Relaxed structures from a DFT study of the bcc W(110) / about 10 Å of melt-quenched Ti3SiN4 / bcc W(110) junction

They can include metastable forms and reference structures, such as a clean host or a free molecule. Learned potentials proposed many of the starting structures, and made any amorphous part.

The stack (N36Si9Ti27W120), relaxed in r2SCAN under constraints:
192
Lattice="8.9633 0 0 -4.4816 9.507 0 0 0 43" pbc="T T F"
W 2.241 0 6.5
W 6.722 0 6.5
W 0 1.584 6.5
W 4.482 1.584 6.5
W 2.241 3.169 6.5
W 6.722 3.169 6.5
W 0 4.753 6.5
W 4.482 4.753 6.5
W -2.241 6.338 6.5
W 2.241 6.338 6.5
W 0 7.922 6.5
W 4.482 7.922 6.5
W 0 0 8.741
W 4.482 0 8.741
W 2.241 1.584 8.741
W 6.722 1.584 8.741
W 0 3.169 8.741
W 4.482 3.169 8.741
W -2.241 4.753 8.741
W 2.241 4.753 8.741
W 0 6.338 8.741
W 4.482 6.338 8.741
W -2.241 7.922 8.741
W 2.241 7.922 8.741
W 2.254 0.002 10.987
W -0.004 1.59 10.978
W 4.476 1.583 10.998
W 2.238 3.176 10.978
W 6.719 3.18 10.968
W -0.002 4.774 10.993
W 4.486 4.754 10.989
W 2.239 6.338 10.984
W -2.23 6.354 10.992
W 0.005 7.927 11.009
W 4.486 7.92 10.984
W 2.229 9.496 10.98
W 2.241 1.548 13.234
W 6.693 1.574 13.189
W 0.004 3.183 13.176
W 4.455 3.172 13.218
W -2.23 4.785 13.22
W 2.231 4.768 13.218
W 4.474 6.326 13.202
W 2.231 7.894 13.239
W -4.462 9.478 13.156
W 0.016 6.34 13.308
W -2.207 7.93 13.259
W -0.024 9.503 13.301
W -0.112 1.588 15.336
W 6.69 3.185 15.272
W 2.309 9.502 15.348
W 2.212 3.21 15.362
W 4.527 7.919 15.351
W 4.52 4.804 15.513
W -2.233 6.383 15.463
W 2.155 0.164 15.632
W 4.461 1.648 15.615
W -0.053 4.71 15.638
W 2.231 6.347 15.609
W 0.034 8.086 15.629
N 5.35 0.234 16.812
N -0.838 3.006 16.796
N 2.801 1.784 16.89
N 5.272 3.229 16.858
N 1.521 4.158 17.065
N -0.895 5.841 17.162
N 1.526 7.149 17.291
Si 4.268 9.356 17.336
Ti 6.742 1.733 17.628
Ti 0.905 2.25 17.693
Ti 3.444 3.707 17.791
Ti 6.597 4.572 17.8
Ti 4.22 6.568 17.76
Ti -1.711 7.361 18.056
Ti 1.037 5.486 18.394
Ti 1.109 8.677 18.516
N 3.14 5.371 18.946
N 5.837 6.227 18.904
N -0.758 8.988 19.135
N 6.61 3.299 19.406
N 1.264 2.232 19.559
N 3.982 2.901 19.683
Ti 8.156 0.349 19.799
Si 5.432 1.964 19.833
Ti 2.34 0.585 20.022
Ti 4.862 4.78 20.05
Ti -0.45 3.337 20.172
N 2.316 8.489 20.212
Si -0.575 7.522 20.274
Ti 2.451 6.494 20.53
N -3.683 9.125 20.545
N 1.072 4.786 20.56
Ti -3.15 7.301 20.669
Ti 2.428 3.194 20.806
N -0.698 1.737 21.325
N 4.257 6.316 21.278
N 5.42 1.274 21.497
N 2.598 1.414 21.831
Si -1.889 5.088 21.793
N 5.713 4.047 22.036
Ti 1.562 8.771 22.07
Ti 0.433 0.397 22.447
Ti 6.847 2.411 22.377
Ti 0.66 5.32 22.414
N 1.84 6.821 22.479
Si 4.086 1.175 22.672
Ti -1.351 7.612 22.738
Si 4.145 4.08 22.815
Ti 3.814 7.161 22.934
N -3.252 7.989 23.135
N -0.092 9.08 23.31
N 3.076 9.262 23.305
N -1.24 5.688 23.379
N 4.322 2.529 23.864
N 1.296 4.24 23.944
N 4.122 5.482 23.904
N 0.832 1.251 24.196
N 7.25 2.787 24.262
Ti 6.013 6.114 24.686
Ti 2.081 2.687 24.945
Ti -0.44 4.498 24.934
Ti 2.376 5.627 24.96
Ti -2.903 8.983 24.957
Si 5.66 2.731 25.108
Si 2.639 9.16 25.102
Si -0.495 1.832 25.215
N 2.116 7.52 25.153
Ti -0.002 7.755 25.185
N 5.497 4.356 25.934
N -1.258 6.028 26.014
N 5.259 7.434 26.008
N -1.292 9.116 26.035
W 6.841 1.139 27.189
W 2.366 1.084 27.336
W 4.59 2.836 27.337
W 2.322 4.283 27.332
W 4.528 5.862 27.253
W 2.295 7.446 27.296
W -2.071 7.476 27.326
W 4.528 8.974 27.292
W 0.146 2.76 27.385
W -2.021 4.397 27.416
W 0.219 5.895 27.466
W 0.194 9.153 27.456
W 4.626 7.498 29.548
W 0.138 1.162 29.571
W 4.635 1.181 29.589
W 2.387 2.75 29.598
W 6.873 2.75 29.579
W 0.167 4.338 29.632
W 4.629 4.332 29.575
W -2.105 5.929 29.593
W 2.414 5.922 29.596
W 0.148 7.516 29.597
W -2.108 9.098 29.586
W 2.404 9.104 29.573
W 2.397 1.167 31.821
W 6.883 1.166 31.816
W 0.159 2.743 31.83
W 4.643 2.752 31.828
W 2.406 4.332 31.825
W 6.88 4.33 31.824
W 0.157 5.92 31.831
W 4.639 5.923 31.822
W -2.087 7.508 31.828
W 2.399 7.506 31.811
W 0.162 9.098 31.822
W 4.637 9.091 31.816
W 0.161 1.167 34.069
W 4.642 1.167 34.069
W 2.402 2.752 34.069
W 6.883 2.752 34.069
W 0.161 4.336 34.069
W 4.642 4.336 34.069
W -2.08 5.921 34.069
W 2.402 5.921 34.069
W 0.161 7.505 34.069
W 4.642 7.505 34.069
W -2.08 9.09 34.069
W 2.402 9.09 34.069
W 2.402 1.167 36.309
W 6.883 1.167 36.309
W 0.161 2.752 36.309
W 4.642 2.752 36.309
W 2.402 4.336 36.309
W 6.883 4.336 36.309
W 0.161 5.921 36.309
W 4.642 5.921 36.309
W -2.08 7.505 36.309
W 2.402 7.505 36.309
W 0.161 9.09 36.309
W 4.642 9.09 36.309

The stack (N36Si9Ti27W120), relaxed in r2SCAN under constraints:
192
Lattice="8.9633 0 0 -4.4816 9.507 0 0 0 43" pbc="T T F"
W 2.241 0 6.5
W 6.722 0 6.5
W 0 1.584 6.5
W 4.482 1.584 6.5
W 2.241 3.169 6.5
W 6.722 3.169 6.5
W 0 4.753 6.5
W 4.482 4.753 6.5
W -2.241 6.338 6.5
W 2.241 6.338 6.5
W 0 7.922 6.5
W 4.482 7.922 6.5
W 0 0 8.741
W 4.482 0 8.741
W 2.241 1.584 8.741
W 6.722 1.584 8.741
W 0 3.169 8.741
W 4.482 3.169 8.741
W -2.241 4.753 8.741
W 2.241 4.753 8.741
W 0 6.338 8.741
W 4.482 6.338 8.741
W -2.241 7.922 8.741
W 2.241 7.922 8.741
W 2.246 0.009 10.994
W 6.715 0.002 10.988
W 0.007 1.59 10.993
W 4.48 1.579 11.005
W 2.242 3.165 11.002
W 6.725 3.169 10.986
W 4.481 4.745 10.978
W -0.001 4.752 10.985
W -2.239 6.342 10.98
W 2.234 6.333 10.981
W -0.003 7.925 10.99
W 4.477 7.926 10.979
W 0.005 0.032 13.188
W 6.723 1.591 13.232
W 0.018 3.167 13.237
W 4.471 3.151 13.227
W 2.237 4.75 13.215
W 6.712 4.752 13.195
W -0.011 6.336 13.216
W 4.475 6.344 13.159
W -2.236 7.932 13.22
W 2.22 7.919 13.214
W 2.264 1.585 13.289
W 0.002 9.499 13.274
W 4.46 7.953 15.35
W 6.737 0.044 15.406
W 6.752 3.189 15.441
W -0.007 4.812 15.389
W 4.457 4.767 15.366
W -2.298 6.321 15.416
W 2.223 6.353 15.434
W 0.005 1.558 15.463
W 4.559 1.598 15.515
W -2.257 9.45 15.493
W 2.232 3.146 15.61
W -0.098 7.809 15.563
N 5.675 0.567 17.248
N 3.459 2.186 17.212
Si -0.019 3.327 17.333
Si 4.405 6.403 17.251
Si 4.385 9.172 17.529
Si 4.114 3.74 17.589
Ti 2.039 8.046 17.585
Si 4.029 0.103 17.667
N -0.07 7.867 17.748
Ti 6.525 4.697 17.755
N -0.099 1.519 17.866
Ti -2.169 7.613 17.852
Ti 1.759 5.096 18.012
Ti 1.897 1.329 18.057
Ti 6.922 1.751 18.136
N -1.613 6.071 18.892
N -3.587 8.847 19.032
N 3.214 4.199 19.058
N 6.479 3.32 19.391
N 2.176 7.287 19.417
Ti 0.101 6.938 19.638
Ti 4.131 7.243 19.642
N 0.875 4.955 19.86
N 1.998 1.886 19.989
N 7.146 0.72 20.065
Ti -1.043 4.574 20.051
Ti 4.825 4.143 20.164
Si 2.033 3.629 20.28
Ti 0.259 0.786 20.427
Ti 3.747 0.871 20.558
Si 2.117 8.657 20.586
N 0.363 8.671 20.774
N 4.759 5.91 21.013
Ti 6.796 2.298 21.098
N -0.3 2.873 21.261
N 4.743 2.362 21.351
N -0.856 6.127 21.442
Ti 0.557 4.806 22.055
N 0.419 0.1 22.182
Ti -2.641 6.482 22.225
Si 2.15 0.176 22.369
Ti 3.376 5.665 22.518
Ti 0.104 7.693 22.574
N 1.511 6.301 23.014
Si 4.89 2.534 23.121
Ti 0.156 1.974 23.186
N 6.685 2.427 23.33
N -1.909 8.25 23.319
N 2.165 1.5 23.529
N 4.041 4.043 23.511
N 4.16 7.015 23.58
N -2.457 5.445 23.747
N 0.377 3.797 23.758
N 1.024 9.029 23.832
Ti 2.345 7.616 24.329
Ti -4.087 8.7 24.421
Ti 3.771 0.453 24.455
Ti 2.548 3.14 24.544
Ti -1.633 3.927 24.595
Ti 6.677 0.895 24.724
Ti 0.866 5.414 24.811
N -0.281 1.079 24.852
Ti 4.835 5.428 24.88
Ti -1.606 6.995 24.897
N 5.806 3.888 25.917
N -3.248 7.082 25.915
N 3.494 8.525 25.88
N 3.534 2.137 25.957
N -0.841 5.417 25.963
N 1.425 6.984 26.021
N -0.871 8.613 25.996
N 1.432 3.88 26.085
W -0.208 0.725 26.92
W 4.341 0.679 27.202
W 6.599 2.364 27.198
W 1.984 2.297 27.328
W 4.291 3.747 27.254
W -0.186 3.912 27.305
W -2.47 5.441 27.284
W 2.215 5.453 27.253
W -0.172 7.034 27.292
W 4.277 7.058 27.339
W -2.464 8.602 27.268
W 2.043 8.567 27.281
W 1.997 0.675 29.486
W 6.507 0.69 29.481
W -0.249 2.246 29.497
W 4.261 2.253 29.509
W 2.014 3.839 29.519
W 6.483 3.839 29.509
W -0.217 5.43 29.508
W 4.271 5.422 29.517
W -2.471 7.033 29.513
W 2.005 7.02 29.517
W -0.241 8.611 29.524
W 4.24 8.623 29.501
W -0.245 0.685 31.745
W 4.237 0.687 31.748
W 1.994 2.263 31.745
W 6.476 2.262 31.746
W -0.244 3.846 31.744
W 4.236 3.848 31.75
W -2.477 5.436 31.746
W 4.238 7.025 31.74
W -2.492 8.611 31.748
W 1.998 8.614 31.744
W 1.998 5.438 31.755
W -0.245 7.024 31.756
W 1.997 0.684 33.991
W 6.479 0.684 33.991
W -0.244 2.268 33.991
W 4.238 2.268 33.991
W 1.997 3.853 33.991
W 6.479 3.853 33.991
W -0.244 5.437 33.991
W 4.238 5.437 33.991
W -2.484 7.022 33.991
W 1.997 7.022 33.991
W -0.244 8.606 33.991
W 4.238 8.606 33.991
W -0.244 0.684 36.232
W 4.238 0.684 36.232
W 1.997 2.268 36.232
W 6.479 2.268 36.232
W -0.244 3.853 36.232
W 4.238 3.853 36.232
W -2.484 5.437 36.232
W 1.997 5.437 36.232
W -0.244 7.022 36.232
W 4.238 7.022 36.232
W -2.484 8.606 36.232
W 1.997 8.606 36.232

The stack (N36Si9Ti27W120), relaxed in r2SCAN under constraints:
192
Lattice="8.9633 0 0 -4.4816 9.507 0 0 0 43" pbc="T T F"
W 2.241 0 6.5
W 6.722 0 6.5
W 0 1.584 6.5
W 4.482 1.584 6.5
W 2.241 3.169 6.5
W 6.722 3.169 6.5
W 0 4.753 6.5
W 4.482 4.753 6.5
W -2.241 6.338 6.5
W 2.241 6.338 6.5
W 0 7.922 6.5
W 4.482 7.922 6.5
W 0 0 8.741
W 4.482 0 8.741
W 2.241 1.584 8.741
W 6.722 1.584 8.741
W 0 3.169 8.741
W 4.482 3.169 8.741
W -2.241 4.753 8.741
W 2.241 4.753 8.741
W 0 6.338 8.741
W 4.482 6.338 8.741
W -2.241 7.922 8.741
W 2.241 7.922 8.741
W 0.001 1.586 10.977
W 4.485 1.589 10.99
W 2.24 3.169 10.974
W 6.721 3.181 10.979
W 0 4.757 10.991
W 4.481 4.769 10.992
W -2.245 6.347 10.987
W 2.243 6.338 10.985
W -0.006 7.919 10.984
W 4.487 7.923 11.004
W -2.24 9.504 10.995
W 2.242 9.503 10.981
W 2.228 1.58 13.226
W 6.748 1.58 13.195
W 0.016 3.15 13.198
W 4.463 3.184 13.187
W 2.264 4.743 13.216
W 6.694 4.772 13.241
W -0.016 6.33 13.213
W 2.245 7.916 13.203
W -0.012 9.499 13.213
W 0.018 0.001 13.255
W 4.522 6.334 13.278
W -2.232 7.915 13.264
W 4.503 1.628 15.35
W 6.64 3.153 15.316
W 6.657 0.042 15.372
W 2.311 3.25 15.45
W 0 4.619 15.371
W 2.305 6.326 15.362
W 0.137 7.842 15.527
W 4.391 8.078 15.495
W -2.146 9.502 15.47
W 0.076 1.631 15.604
W 4.533 4.726 15.698
W -2.22 6.449 15.697
N -0.785 3.152 16.784
N -2.961 8.103 16.764
N 8.096 0.052 16.866
N 3.308 1.077 17.132
N 5.492 5.586 17.246
Si 4.761 0.064 17.336
N 3.26 4.07 17.298
Si 1.702 1.756 17.561
Ti 1.203 4.695 17.648
Si 1.707 7.229 17.608
Ti 7.061 1.592 17.742
Ti -1.92 4.513 17.712
Si -0.744 7.03 17.825
Ti -3.872 9.08 18.131
Ti 3.876 6.07 18.205
N -0.46 5.282 18.749
N 5.769 0.399 18.759
N 1.593 2.983 18.938
Si 3.344 3.341 18.89
N 6.633 3.252 19.373
N 4.471 7.6 19.475
N 3.848 1.931 19.712
Ti 2.644 8.492 19.683
N 3.946 4.646 19.847
Ti -0.516 9.225 19.787
Ti -0.182 3.529 19.869
Ti -2.461 7.303 19.896
Ti 0.693 6.451 19.962
N -2.505 9.301 20.064
Si 5.55 4.209 20.416
Ti 5.717 1.582 20.477
Ti 2.129 1.66 20.718
N -0.643 7.528 21.009
N 6.115 5.67 21.104
N 2.323 7.032 21.071
N 0.143 2.008 21.154
N 6.932 0.254 21.314
N 0.44 4.775 21.25
Ti 2.464 5.021 21.488
Ti 4.42 7.083 21.712
N 4.177 0.451 21.805
N 5.453 3.19 21.821
Si 8.371 0.764 22.116
Ti -1.073 5.929 22.12
Ti 1.092 8.443 22.106
Ti -2.02 8.642 22.21
N 2.495 3.052 22.266
N 4.783 8.833 22.613
Ti 0.435 3.296 22.721
Ti 4.133 2.138 22.812
N 3.682 5.693 23.029
Ti 5.618 4.814 23.073
N -2.518 6.883 23.353
N 8.058 1.721 23.524
N -1.129 4.621 23.624
N 1.658 8.545 23.964
Ti 2.713 4.264 24.108
Ti 2.754 6.902 24.584
Ti -3.492 8.145 24.597
N 1.203 2.931 24.706
Ti 7.41 0.364 24.768
N 3.962 1.678 24.812
Ti -1.19 6.309 24.814
Ti -0.032 9.086 24.85
Si 2.128 1.401 24.851
Ti -1.094 3.177 24.933
Si 4.819 3.349 25.099
N 2.098 5.285 25.674
N 4.483 6.719 25.709
N -1.974 8.003 25.832
N 0.038 0.083 25.855
N 6.752 1.729 25.984
W 1.468 3.432 26.766
W 3.835 5.01 26.914
W 1.674 0.107 27.087
W 3.725 1.771 27.078
W -2.895 6.532 27.118
W 3.669 8.085 27.113
W 5.962 0.222 27.227
W -0.576 1.604 27.243
W 6.075 3.298 27.195
W -0.762 4.87 27.232
W 1.471 6.486 27.152
W -0.574 8.035 27.294
W 1.592 1.778 29.343
W 3.79 3.354 29.312
W 1.594 4.923 29.341
W 3.799 0.2 29.406
W 8.313 0.162 29.413
W 6.054 1.753 29.415
W -0.644 3.34 29.394
W 6.023 4.928 29.408
W -0.677 6.499 29.437
W 3.806 6.497 29.353
W -2.929 8.079 29.368
W 1.584 8.092 29.431
W 1.581 0.178 31.619
W 6.059 0.168 31.633
W -0.659 1.756 31.627
W 3.821 1.764 31.613
W 1.589 3.341 31.61
W 6.055 3.346 31.62
W -0.653 4.915 31.63
W 3.807 4.92 31.617
W -2.909 6.505 31.622
W 1.58 6.5 31.617
W -0.671 8.094 31.629
W 3.83 8.082 31.635
W 3.818 0.172 33.867
W 8.3 0.172 33.867
W 1.578 1.756 33.867
W 6.059 1.756 33.867
W -0.663 3.341 33.867
W 3.818 3.341 33.867
W 1.578 4.925 33.867
W 6.059 4.925 33.867
W -0.663 6.51 33.867
W 3.818 6.51 33.867
W -2.904 8.094 33.867
W 1.578 8.094 33.867
W 1.578 0.172 36.108
W 6.059 0.172 36.108
W -0.663 1.756 36.108
W 3.818 1.756 36.108
W 1.578 3.341 36.108
W 6.059 3.341 36.108
W -0.663 4.925 36.108
W 3.818 4.925 36.108
W -2.904 6.51 36.108
W 1.578 6.51 36.108
W -0.663 8.094 36.108
W 3.818 8.094 36.108

One of the parted halves (N28Si6Ti22W60), relaxed in r2SCAN with the first 24 atoms held:
116
Lattice="8.9633 0 0 -4.4816 9.507 0 0 0 43" pbc="T T F"
W 2.241 0 6.5
W 6.722 0 6.5
W 0 1.584 6.5
W 4.482 1.584 6.5
W 2.241 3.169 6.5
W 6.722 3.169 6.5
W 0 4.753 6.5
W 4.482 4.753 6.5
W -2.241 6.338 6.5
W 2.241 6.338 6.5
W 0 7.922 6.5
W 4.482 7.922 6.5
W 0 0 8.741
W 4.482 0 8.741
W 2.241 1.584 8.741
W 6.722 1.584 8.741
W 0 3.169 8.741
W 4.482 3.169 8.741
W -2.241 4.753 8.741
W 2.241 4.753 8.741
W 0 6.338 8.741
W 4.482 6.338 8.741
W -2.241 7.922 8.741
W 2.241 7.922 8.741
W 2.256 0.003 10.988
W -0.004 1.591 10.98
W 4.476 1.586 10.997
W 2.235 3.175 10.98
W 6.719 3.181 10.971
W -0.004 4.771 10.996
W 4.485 4.753 10.99
W 2.239 6.336 10.982
W -2.231 6.352 10.989
W 0.005 7.926 11.007
W 4.487 7.922 10.981
W 2.228 9.501 10.976
W 2.237 1.559 13.239
W 6.697 1.578 13.198
W -0.001 3.183 13.193
W 4.449 3.174 13.221
W -2.228 4.781 13.231
W 2.22 4.763 13.219
W 4.479 6.321 13.19
W 2.238 7.899 13.222
W -4.459 9.482 13.155
W 0.007 6.345 13.296
W -2.206 7.928 13.251
W -0.024 9.505 13.302
W 6.671 3.186 15.295
W 4.544 7.913 15.335
W 2.312 9.5 15.34
W -0.119 1.596 15.375
W 2.188 3.207 15.396
W 4.482 4.801 15.509
W -2.245 6.365 15.46
W 2.251 6.37 15.488
W 2.15 0.133 15.607
W 4.446 1.656 15.612
W 0.03 8.075 15.595
W -0.057 4.674 15.695
N 5.331 0.248 16.758
N -0.838 3.01 16.845
N 2.82 1.762 16.892
N 5.23 3.233 16.885
N 1.446 4.021 17.189
N -0.981 5.86 17.183
N 1.639 7.305 17.188
Si 4.28 9.313 17.322
Ti 6.741 1.725 17.599
Ti 1.025 2.073 17.706
Ti 3.343 3.815 17.83
Ti 6.488 4.558 17.837
Ti 4.067 6.604 17.796
Ti 1.042 5.735 18.103
Ti -1.91 7.356 18.072
Ti 1.221 8.745 18.484
N 2.867 5.476 19.04
N 5.718 6.177 18.952
N -0.651 8.786 19.02
N 6.552 3.213 19.451
Si 5.225 1.977 19.566
N 1.148 1.799 19.684
N 3.796 2.987 19.683
Ti 8.495 0.232 19.858
Ti 2.5 0.259 20.063
Ti 4.622 4.937 20.096
Si -0.359 7.225 20.091
N 2.479 8.509 20.205
Ti -0.507 2.873 20.258
Ti 2.233 6.651 20.638
N -3.442 8.724 20.642
Ti 2.272 2.826 20.906
Ti -2.72 6.843 20.965
N 5.282 1.252 21.127
N 4.089 6.375 21.285
N 7.811 1.498 21.386
N 0.903 4.107 21.374
Si -0.961 4.894 21.589
N 6.145 4.895 21.743
Ti 6.274 2.878 21.83
N 2.568 1.116 21.978
Ti 2.22 9.362 22.011
Si 4.232 1.11 22.507
Ti -3.348 9.12 22.543
Ti -0.201 7.364 22.63
N 1.753 6.648 22.668
N -2.422 7.486 22.992
N 0.418 9.131 23.038
Ti 1.276 4.836 23.082
Ti 3.661 6.813 23.053
N 3.82 8.741 23.058
N 4.746 2.598 23.268
N -0.61 5.266 23.359
Ti -2.582 5.691 23.554
Si 3.725 3.917 23.674
N 4.557 5.357 24.125

One of the parted halves (N8Si3Ti5W60), relaxed in r2SCAN with the first 24 atoms held:
76
Lattice="8.9633 0 0 -4.4816 9.507 0 0 0 43" pbc="T T F"
W 0.161 1.167 34.069
W 4.642 1.167 34.069
W 2.402 2.752 34.069
W 6.883 2.752 34.069
W 0.161 4.336 34.069
W 4.642 4.336 34.069
W -2.08 5.921 34.069
W 2.402 5.921 34.069
W 0.161 7.505 34.069
W 4.642 7.505 34.069
W -2.08 9.09 34.069
W 2.402 9.09 34.069
W 2.402 1.167 36.309
W 6.883 1.167 36.309
W 0.161 2.752 36.309
W 4.642 2.752 36.309
W 2.402 4.336 36.309
W 6.883 4.336 36.309
W 0.161 5.921 36.309
W 4.642 5.921 36.309
W -2.08 7.505 36.309
W 2.402 7.505 36.309
W 0.161 9.09 36.309
W 4.642 9.09 36.309
N 0.908 1.156 24.181
N 7.437 2.962 24.213
N 1.436 4.221 24.204
N 2.012 7.568 24.936
Si -0.59 1.608 24.956
Ti -0.313 4.365 25.026
Ti -3.027 9.02 25.04
Ti 1.921 2.58 25.052
Ti 2.313 5.64 25.104
Si 6.238 2.982 25.439
Ti 0.085 7.474 25.358
Si 2.625 9.144 25.413
N -1.222 5.951 25.937
N -1.283 8.991 25.915
N 5.333 4.377 25.979
N 5.245 7.435 25.999
W 4.556 5.873 27.16
W 2.373 1.032 27.329
W 6.83 1.254 27.318
W 0.143 2.711 27.334
W 4.51 2.801 27.294
W -2.083 7.432 27.258
W 4.529 8.98 27.337
W 2.312 4.277 27.403
W -2.022 4.501 27.384
W 2.332 7.482 27.359
W 0.195 9.132 27.429
W 0.25 5.892 27.471
W 4.641 4.33 29.55
W 0.145 1.162 29.589
W 4.62 1.175 29.582
W 2.38 2.74 29.591
W 6.869 2.755 29.576
W 0.142 4.324 29.631
W -2.095 5.932 29.599
W 2.428 5.922 29.592
W 0.148 7.517 29.602
W 4.644 7.491 29.556
W -2.102 9.09 29.568
W 2.406 9.097 29.595
W 2.401 1.163 31.821
W 6.878 1.171 31.82
W 0.158 2.743 31.827
W 4.642 2.756 31.817
W 2.406 4.331 31.819
W 6.877 4.336 31.831
W 0.165 5.917 31.831
W 4.64 5.919 31.823
W -2.083 7.506 31.828
W 2.401 7.505 31.817
W 0.16 9.097 31.822
W 4.643 9.089 31.816

One of the parted halves (N16Si7Ti13W60), relaxed in r2SCAN with the first 24 atoms held:
96
Lattice="8.9633 0 0 -4.4816 9.507 0 0 0 43" pbc="T T F"
W 2.241 0 6.5
W 6.722 0 6.5
W 0 1.584 6.5
W 4.482 1.584 6.5
W 2.241 3.169 6.5
W 6.722 3.169 6.5
W 0 4.753 6.5
W 4.482 4.753 6.5
W -2.241 6.338 6.5
W 2.241 6.338 6.5
W 0 7.922 6.5
W 4.482 7.922 6.5
W 0 0 8.741
W 4.482 0 8.741
W 2.241 1.584 8.741
W 6.722 1.584 8.741
W 0 3.169 8.741
W 4.482 3.169 8.741
W -2.241 4.753 8.741
W 2.241 4.753 8.741
W 0 6.338 8.741
W 4.482 6.338 8.741
W -2.241 7.922 8.741
W 2.241 7.922 8.741
W 2.249 0.006 10.997
W 6.714 -0.001 10.989
W 0.008 1.587 10.988
W 4.481 1.577 10.999
W 2.243 3.165 11.002
W 6.727 3.168 10.985
W 4.482 4.744 10.98
W 0.001 4.753 10.987
W -2.239 6.341 10.982
W 2.236 6.332 10.984
W -0.003 7.921 10.992
W 4.479 7.922 10.978
W 0.006 0.028 13.18
W 6.714 1.587 13.215
W 0.022 3.164 13.231
W 4.471 3.157 13.227
W 2.244 4.75 13.223
W 6.712 4.754 13.195
W -0.011 6.339 13.222
W 4.478 6.345 13.168
W -2.233 7.932 13.227
W 2.217 7.915 13.218
W 2.277 1.581 13.28
W 0.001 9.496 13.287
W 4.457 7.936 15.348
W 6.767 0.043 15.402
W 0.001 1.563 15.386
W 6.762 3.194 15.445
W -0.01 4.807 15.388
W 4.466 4.753 15.384
W -2.295 6.328 15.44
W 4.566 1.59 15.498
W 2.213 6.343 15.459
W -2.294 9.452 15.503
W 2.209 3.128 15.643
W -0.115 7.804 15.581
N 5.577 0.51 17.131
N 3.436 2.102 17.202
Si -0.094 3.321 17.348
Si 4.379 6.414 17.276
Si 4.036 3.684 17.537
Si 4.41 9.244 17.485
Ti 2.011 8.059 17.602
Si 3.96 0.105 17.681
Ti 6.515 4.78 17.734
N -0.098 7.857 17.783
Ti 6.819 1.774 17.908
Ti 1.72 5.084 18.038
Ti -2.179 7.593 17.951
Ti 1.865 1.325 18.144
N -0.159 1.599 18.157
N 3.167 4.138 18.976
N -3.616 8.874 19.003
N -1.559 6.025 19.099
N 6.149 3.411 19.27
N 2.16 7.285 19.469
Ti 0.133 6.981 19.577
N 6.771 0.66 19.68
Ti 4.134 7.277 19.74
Ti -0.907 4.259 19.81
N 0.872 4.881 19.906
Ti -0.065 1.109 20.172
N 1.853 1.856 20.156
Si 2.066 3.635 20.377
Ti 4.496 4.234 20.389
Si 1.921 8.697 20.549
Ti 3.581 0.807 20.623
Ti 6.335 2.162 20.697
N 4.693 5.962 20.845
N 0.175 8.585 20.762
N -0.787 2.626 21.02
N 4.495 2.217 21.263

One of the parted halves (N20Si2Ti14W60), relaxed in r2SCAN with the first 24 atoms held:
96
Lattice="8.9633 0 0 -4.4816 9.507 0 0 0 43" pbc="T T F"
W 1.997 0.684 33.991
W 6.479 0.684 33.991
W -0.244 2.268 33.991
W 4.238 2.268 33.991
W 1.997 3.853 33.991
W 6.479 3.853 33.991
W -0.244 5.437 33.991
W 4.238 5.437 33.991
W -2.484 7.022 33.991
W 1.997 7.022 33.991
W -0.244 8.606 33.991
W 4.238 8.606 33.991
W -0.244 0.684 36.232
W 4.238 0.684 36.232
W 1.997 2.268 36.232
W 6.479 2.268 36.232
W -0.244 3.853 36.232
W 4.238 3.853 36.232
W -2.484 5.437 36.232
W 1.997 5.437 36.232
W -0.244 7.022 36.232
W 4.238 7.022 36.232
W -2.484 8.606 36.232
W 1.997 8.606 36.232
N -1.363 6.809 21.391
Si 2.109 0.428 22.297
N 0.377 0.126 22.514
Ti -0.51 5.498 22.472
Ti -2.85 7.064 22.452
Ti -0.125 8.041 22.596
Ti 3.051 5.545 22.749
N 1.248 6.438 22.878
Si 5.05 2.465 23.193
N 4.168 4.001 23.339
Ti -0.017 1.853 23.357
N 2.195 1.744 23.483
N 0.09 3.888 23.527
N 4.064 6.965 23.467
N -1.935 8.506 23.532
N 6.754 2.34 23.55
N -2.343 5.534 23.57
N 0.982 9.135 23.879
Ti 2.231 7.681 24.299
Ti -4.072 8.758 24.429
Ti 3.7 0.522 24.492
Ti 2.685 3.195 24.555
Ti -1.661 3.954 24.588
Ti 0.883 5.345 24.754
Ti 4.91 5.458 24.767
Ti 6.726 0.826 24.946
Ti -1.553 7.045 24.911
N -0.124 1.136 25.019
N 3.436 8.585 25.836
N 5.791 3.937 25.921
N -3.233 7.083 25.897
N 3.589 2.153 25.963
N 1.415 3.849 26.003
N -0.824 5.421 25.959
N 1.414 6.951 25.971
N -0.855 8.638 26.043
W -0.186 0.712 27.023
W 4.363 0.692 27.229
W 6.598 2.395 27.23
W 4.289 3.789 27.243
W 2.2 5.455 27.242
W 1.995 2.311 27.302
W -0.184 3.919 27.282
W -2.466 5.473 27.27
W -0.16 7.026 27.293
W 4.265 7.069 27.301
W -2.463 8.592 27.283
W 2.033 8.557 27.296
W 2.004 0.682 29.489
W 6.513 0.693 29.488
W -0.237 2.251 29.498
W 4.261 2.265 29.512
W 2.016 3.84 29.502
W 6.488 3.851 29.509
W -0.214 5.429 29.504
W 4.271 5.435 29.505
W -2.469 7.036 29.514
W 2.009 7.015 29.515
W -0.236 8.613 29.535
W 4.241 8.615 29.508
W -0.242 0.688 31.744
W 4.241 0.69 31.749
W 1.997 2.265 31.745
W 6.479 2.267 31.747
W -0.24 3.848 31.741
W 4.237 3.853 31.745
W -2.476 5.438 31.747
W 4.24 7.025 31.74
W 1.999 8.614 31.748
W 2.001 5.438 31.753
W -0.242 7.026 31.756
W -2.49 8.612 31.751
